Relaxed surfaces of CoNi2B3 (Cmcm)

Miller indices refer to the conventional cell with roughly a = 2.9 Å, b = 21.8 Å, c = 3.0 Å. A slab's termination, or an adsorbate's site, needn't be the most stable one. Unless it was free, the lattice is the bulk crystal's, which may come from another functional.

A (010) slab (12 B, 4 Co and 8 Ni atoms), relaxed in r2SCAN:
24
Lattice="2.9696 0 0 0 5.8126 0 0 0 23.401" pbc="T T F"
Ni 0.742 0.001 7.151
Ni 0.742 2.907 7.151
B 2.227 1.453 7.532
B 2.227 4.36 7.532
B 0.742 1.454 8.584
B 0.742 4.36 8.584
Ni 2.227 0.001 9.154
Ni 2.227 2.907 9.154
Co 0.742 1.453 10.683
Co 0.742 4.359 10.683
B 2.227 0 11.203
B 2.227 2.906 11.203
B 0.742 2.906 12.198
B 0.742 5.812 12.198
Co 2.227 1.453 12.718
Co 2.227 4.359 12.718
Ni 0.742 2.905 14.247
Ni 0.742 5.811 14.247
B 2.227 1.451 14.817
B 2.227 4.358 14.817
B 0.742 1.452 15.869
B 0.742 4.358 15.869
Ni 2.227 2.905 16.25
Ni 2.227 5.811 16.25

A (111) slab (60 B, 20 Co and 40 Ni atoms), relaxed in r2SCAN:
120
Lattice="8.3102 0 0 -1.0167 10.9277 0 0 0 23.9123" pbc="T T F"
B 2.654 7.816 7.1
B 6.809 7.816 7.1
Ni 0.535 8.278 7.17
Ni 4.69 8.278 7.17
B 0.586 10.273 7.345
B 4.742 10.273 7.345
Co 2.63 9.765 7.367
Co 6.785 9.765 7.367
B 3.643 4.091 7.753
B 7.798 4.091 7.753
Ni 1.525 4.59 7.83
Ni 5.68 4.59 7.83
B 1.555 6.627 7.797
B 5.71 6.627 7.797
Ni -0.551 6.099 7.909
Ni 3.604 6.099 7.909
B 0.497 0.356 8.272
B 4.652 0.356 8.272
B 2.553 2.876 8.424
B 6.709 2.876 8.424
Co 2.533 0.802 8.459
Co 6.689 0.802 8.459
Ni 0.444 2.412 8.515
Ni 4.599 2.412 8.515
B 0.501 7.546 9.063
B 4.656 7.546 9.063
Ni 2.563 8.071 9.225
Ni 6.718 8.071 9.225
B 2.588 10.163 9.325
B 6.743 10.163 9.325
Co 0.478 9.615 9.353
Co 4.634 9.615 9.353
B 1.506 3.816 9.678
B 5.661 3.816 9.678
Ni 3.57 4.428 9.852
Ni 7.726 4.428 9.852
Ni 1.499 5.919 9.991
Ni 5.654 5.919 9.991
B -0.572 6.47 10.056
B 3.583 6.47 10.056
B 2.525 0.145 10.44
B 6.681 0.145 10.44
Co 0.441 0.669 10.461
Co 4.596 0.669 10.461
Ni 2.522 2.221 10.591
Ni 6.677 2.221 10.591
B 0.442 2.729 10.649
B 4.597 2.729 10.649
B 2.527 7.389 11.198
B 6.683 7.389 11.198
Ni 0.445 7.907 11.25
Ni 4.6 7.907 11.25
Co 2.54 9.465 11.377
Co 6.695 9.465 11.377
B 0.444 9.981 11.401
B 4.599 9.981 11.401
B 3.533 3.656 11.801
B 7.688 3.656 11.801
Ni 1.457 4.217 11.844
Ni 5.612 4.217 11.844
Ni 3.535 5.723 12.068
Ni 7.69 5.723 12.068
B 1.459 6.284 12.111
B 5.614 6.284 12.111
Co 2.452 0.475 12.536
Co 6.607 0.475 12.536
B -0.624 10.887 12.512
B 3.531 10.887 12.512
Ni 0.392 2.033 12.663
Ni 4.547 2.033 12.663
B 2.465 2.551 12.715
B 6.62 2.551 12.715
B 0.395 7.211 13.263
B 4.55 7.211 13.263
Ni 2.47 7.719 13.322
Ni 6.625 7.719 13.322
Co 0.396 9.271 13.452
Co 4.551 9.271 13.452
B 2.467 9.796 13.472
B 6.622 9.796 13.472
B 1.409 3.47 13.857
B 5.564 3.47 13.857
Ni 3.493 4.022 13.922
Ni 7.649 4.022 13.922
Ni 1.422 5.512 14.06
Ni 5.577 5.512 14.06
B 3.486 6.124 14.235
B 7.641 6.124 14.235
Co 0.359 0.326 14.559
Co 4.514 0.326 14.559
B 1.387 10.705 14.588
B 5.542 10.705 14.588
Ni 2.429 1.869 14.688
Ni 6.584 1.869 14.688
B 0.336 2.394 14.849
B 4.491 2.394 14.849
Ni 0.393 7.528 15.397
Ni 4.548 7.528 15.397
B 2.439 7.064 15.488
B 6.594 7.064 15.488
Co 2.459 9.139 15.453
Co 6.614 9.139 15.453
B 0.34 9.584 15.641
B 4.495 9.584 15.641
Ni 1.388 3.842 16.003
Ni 5.543 3.842 16.003
B 3.437 3.314 16.115
B 7.592 3.314 16.115
Ni 3.467 5.35 16.082
Ni 7.622 5.35 16.082
B 1.349 5.85 16.159
B 5.504 5.85 16.159
Co 2.363 0.176 16.545
Co 6.518 0.176 16.545
B -0.766 10.595 16.568
B 3.389 10.595 16.568
Ni 0.303 1.662 16.743
Ni 4.458 1.662 16.743
B 2.338 2.125 16.812
B 6.493 2.125 16.812

A (190) slab (36 B, 12 Co and 24 Ni atoms, net moment 1.7 μB), relaxed in r2SCAN:
72
Lattice="2.9696 0 0 0 17.0114 0 0 0 24.1332" pbc="T T F"
B 2.227 0.343 7.068
B 2.227 6.068 7.141
B 2.227 11.678 7.09
B 0.742 16.643 7.199
B 0.742 10.967 7.31
Co 2.227 3.979 7.38
B 0.742 5.351 7.436
Ni 2.227 9.645 7.396
Ni 2.227 15.337 7.429
Ni 0.742 1.683 7.578
Co 0.742 7.4 7.601
Ni 0.742 13.014 7.599
B 2.227 2.512 8.832
B 2.227 13.865 8.815
B 2.227 8.207 8.869
Ni 2.227 0.421 9.237
Co 2.227 6.131 9.221
Ni 2.227 11.781 9.232
Ni 0.742 3.938 9.401
Co 0.742 9.587 9.447
Ni 0.742 15.289 9.439
B 0.742 1.825 9.644
B 0.742 7.51 9.664
B 0.742 13.166 9.66
B 2.227 4.74 10.712
B 2.227 10.382 10.742
B 2.227 16.051 10.74
Ni 2.227 2.601 11.014
Co 2.227 8.285 11.002
Ni 2.227 13.923 10.986
Ni 0.742 0.541 11.286
Ni 0.742 6.193 11.287
Co 0.742 11.83 11.301
B 0.742 4.075 11.492
B 0.742 9.732 11.52
B 0.742 15.398 11.532
B 2.227 1.257 12.641
B 2.227 6.946 12.602
B 2.227 12.612 12.613
Ni 2.227 4.792 12.847
Co 2.227 10.515 12.832
Ni 2.227 16.151 12.846
Ni 0.742 2.731 13.119
Ni 0.742 8.421 13.147
Co 0.742 14.059 13.131
B 0.742 0.593 13.421
B 0.742 6.293 13.393
B 0.742 11.962 13.392
B 2.227 3.508 14.49
B 2.227 9.179 14.474
B 2.227 14.834 14.47
Ni 2.227 1.394 14.733
Ni 2.227 7.055 14.694
Co 2.227 12.757 14.686
Ni 0.742 4.912 14.896
Ni 0.742 10.563 14.901
Co 0.742 16.213 14.912
B 0.742 2.821 15.301
B 0.742 8.479 15.319
B 0.742 14.137 15.264
Ni 2.227 9.331 16.534
Co 2.227 14.944 16.532
Ni 2.227 3.65 16.555
Ni 0.742 7.007 16.705
Ni 0.742 12.699 16.737
B 2.227 16.993 16.698
Co 0.742 1.353 16.754
B 2.227 11.377 16.823
B 2.227 5.701 16.934
B 0.742 10.667 17.043
B 0.742 16.276 16.992
B 0.742 4.99 17.065

A (170) slab (36 B, 12 Co and 24 Ni atoms, net moment 2 μB), relaxed in r2SCAN with the first 28 atoms held:
72
Lattice="2.9696 0 0 0 14.8928 0 0 0 26.7509" pbc="T T F"
B 2.227 0.018 11.244
Ni 2.227 12.788 11.25
B 0.742 8.569 11.281
Co 0.742 10.67 11.256
B 0.742 2.954 11.999
Ni 0.742 5.076 11.993
Co 2.227 7.195 11.987
B 2.227 9.295 11.961
Ni 2.227 1.536 12.663
B 2.227 3.696 12.694
B 0.742 12.183 12.672
Ni 0.742 14.343 12.702
B 0.742 6.584 13.404
Co 0.742 8.685 13.379
Ni 2.227 10.803 13.372
B 2.227 12.925 13.366
B 0.742 0.969 14.122
Ni 0.742 3.091 14.116
Co 2.227 5.21 14.11
B 2.227 7.31 14.084
B 2.227 1.711 14.816
B 0.742 10.198 14.795
Ni 0.742 12.358 14.825
Ni 2.227 14.444 14.786
B 0.742 4.599 15.527
Co 0.742 6.7 15.501
Ni 2.227 8.818 15.495
B 2.227 10.94 15.489
B 0.742 12.261 7.134
B 2.227 13.011 7.216
Co 0.742 14.319 7.283
B 0.742 6.787 7.816
Co 2.227 11.045 7.783
Ni 0.742 8.839 7.856
B 2.227 7.522 7.958
B 0.742 1.211 8.4
Ni 2.227 5.53 8.5
Ni 0.742 3.28 8.562
B 2.227 2.01 8.857
B 0.742 10.449 9.144
Ni 2.227 14.838 9.142
Co 0.742 12.545 9.233
B 0.742 4.879 9.828
B 2.227 11.255 9.833
Ni 0.742 6.988 9.945
Co 2.227 9.171 9.882
B 0.742 14.147 10.533
Ni 0.742 1.39 10.608
Ni 2.227 3.52 10.571
B 2.227 5.664 10.569
Ni 0.742 1.076 16.231
Co 2.227 3.251 16.187
B 2.227 5.342 16.225
B 0.742 13.844 16.26
Ni 2.227 12.505 16.843
B 0.742 8.239 16.926
Ni 0.742 10.36 16.877
B 2.227 14.624 16.971
Ni 2.227 6.942 17.528
Co 0.742 4.661 17.619
B 2.227 9.045 17.663
B 0.742 2.65 17.864
Co 2.227 1.342 18.251
B 2.227 3.449 18.321
Ni 0.742 13.956 18.325
Ni 2.227 10.668 18.879
Ni 0.742 8.421 18.992
B 0.742 11.985 18.987
B 2.227 12.704 19.005
Ni 2.227 5.217 19.471
B 0.742 6.486 19.669
B 2.227 7.23 19.708
